Relaxed surfaces of Ag2HgGeO4 (Fmm2)

Miller indices refer to the conventional cell with roughly a = 6.9 Å, b = 6.9 Å, c = 10.7 Å. A slab's termination, or an adsorbate's site, needn't be the most stable one. Unless it was free, the lattice is the bulk crystal's, which may come from another functional.

A (010) slab (6 Ag, 3 Ge, 3 Hg and 12 O atoms), relaxed in r2SCAN with the first 10 atoms held:
24
Lattice="6.292 0 0 -2.7666 5.6511 0 0 0 24.6663" pbc="T T F"
Ag 0.876 1.416 10.622
Ag 2.638 4.242 10.622
O 3.188 1.936 10.958
Ge 4.14 1.342 12.333
O -0.553 2.055 12.333
Hg -0.796 4.422 12.333
O 1.436 5.244 12.333
O 3.188 1.936 13.709
Ag 0.876 1.416 14.044
Ag 2.638 4.242 14.044
O 3.872 3.534 7.932
Ag 2.031 4.32 7.922
O 0.129 5.128 7.954
Ge -0.948 3.977 8.784
Hg 4.05 1.196 8.942
O -0.292 2.356 8.952
O -1.365 4.783 10.305
O -1.365 4.783 14.362
Hg 4.05 1.196 15.724
O -0.292 2.356 15.715
Ge -0.948 3.977 15.882
O 3.872 3.534 16.734
Ag 2.031 4.32 16.744
O 0.129 5.128 16.713
